Relaxed structures: R-3m RbLaSe2(0001) on R-3m RbNdSe2(0001)

2 cells of RbLaSe2(0001) on 2 of RbNdSe2(0001), with [11-20] along [11-20]; the film is strained by −2.2% and −2.2% in the plane and +1.9% along its normal. The learned potential PET-MAD placed the film on the substrate, for up to three pairs of terminations. DFT then relaxed up to 6 Å on each side of the interface, with the rest of the substrate held and the rest of the film rigid, and the same atoms of each slab alone.

The interface (6 La, 6 Nd, 12 Rb and 24 Se atoms), relaxed in r2SCAN+rVV10:
48
Lattice="-2.1719 3.7619 0 -6.5158 -3.7619 0 0 0 60.48" pbc="T T F"
Rb -4.372 -0.018 6.556
Se -6.521 -1.257 8.624
Se -2.175 -1.254 8.593
Nd -2.157 1.263 10.243
Nd -4.364 -2.518 10.269
Se -4.344 0 11.914
Se 0 0 11.914
Rb -6.516 -1.254 14.265
Rb -2.172 -1.254 14.265
Se -4.344 -2.508 16.616
Se -2.172 1.254 16.616
Nd -4.344 0 18.227
Nd 0 0 18.227
Se -6.516 -1.254 19.838
Se -2.172 -1.254 19.838
Rb -4.344 -2.508 22.189
Rb -2.172 1.254 22.189
Se -6.515 -3.76 24.547
Se -4.343 0.002 24.547
Nd -6.515 -1.253 26.156
Nd -2.171 -1.252 26.157
Se -4.343 -2.506 27.765
Se -2.17 1.256 27.767
Rb -8.681 0.003 30.121
Rb -4.344 0 30.121
Se -6.513 -1.251 32.477
Se -2.169 -1.251 32.476
La -4.341 -2.505 34.139
La -2.169 1.257 34.137
Se -6.513 -3.759 35.8
Se -4.34 0.003 35.801
Rb -6.512 -1.251 38.151
Rb -2.168 -1.251 38.151
Se -4.341 -2.506 40.508
Se -2.169 1.256 40.508
La -6.512 -3.759 42.171
La -4.34 0.003 42.171
Se -6.51 -1.25 43.835
Se -2.167 -1.25 43.835
Rb -4.34 -2.505 46.19
Rb -2.168 1.257 46.19
Se -6.513 -3.76 48.547
Se -4.341 0.002 48.547
La -2.187 -1.261 50.215
La -6.496 -1.24 50.19
Se -4.335 -2.5 51.838
Se -2.165 1.26 51.865
Rb -8.663 0.012 53.901

The slab of R-3m RbNdSe2(0001) alone (6 Nd, 6 Rb and 12 Se atoms), relaxed in r2SCAN+rVV10:
24
Lattice="-2.1719 3.7619 0 -6.5158 -3.7619 0 0 0 38.4" pbc="T T F"
Rb -4.372 -0.018 7.544
Se -6.521 -1.257 9.612
Se -2.175 -1.254 9.581
Nd -2.157 1.263 11.231
Nd -4.364 -2.518 11.257
Se -4.344 0 12.902
Se 0 0 12.902
Rb -6.516 -1.254 15.253
Rb -2.172 -1.254 15.253
Se -4.344 -2.508 17.604
Se -2.172 1.254 17.604
Nd -4.344 0 19.215
Nd 0 0 19.215
Se -6.516 -1.254 20.826
Se -2.172 -1.254 20.826
Rb -4.344 -2.508 23.177
Rb -2.172 1.254 23.177
Se -6.499 -3.752 25.531
Se -4.36 -0.009 25.53
Nd -2.152 -1.243 27.118
Nd -6.537 -1.267 27.16
Se -2.173 1.254 28.733
Se -4.34 -2.506 28.764
Rb -4.319 0.015 30.759

The strained slab of R-3m RbLaSe2(0001) alone (6 La, 6 Rb and 12 Se atoms), relaxed in r2SCAN+rVV10:
24
Lattice="-2.1719 3.7619 0 -6.5158 -3.7619 0 0 0 38.4" pbc="T T F"
Rb -0.026 -0.013 7.488
Se -6.52 -1.253 9.483
Se -2.164 -1.246 9.527
La -4.323 -2.493 11.144
La -2.185 1.249 11.192
Se -6.493 -3.746 12.827
Se -4.36 -0.006 12.825
Rb -6.511 -1.25 15.17
Rb -2.167 -1.25 15.17
Se -4.34 -2.505 17.526
Se -2.169 1.257 17.526
La -6.511 -3.758 19.189
La -4.339 0.004 19.189
Se -6.51 -1.249 20.854
Se -2.166 -1.249 20.854
Rb -4.339 -2.504 23.209
Rb -2.167 1.258 23.209
Se -6.512 -3.759 25.565
Se -4.34 0.003 25.565
La -2.186 -1.26 27.233
La -6.495 -1.239 27.209
Se -4.334 -2.499 28.856
Se -2.164 1.261 28.883
Rb -8.662 0.013 30.919
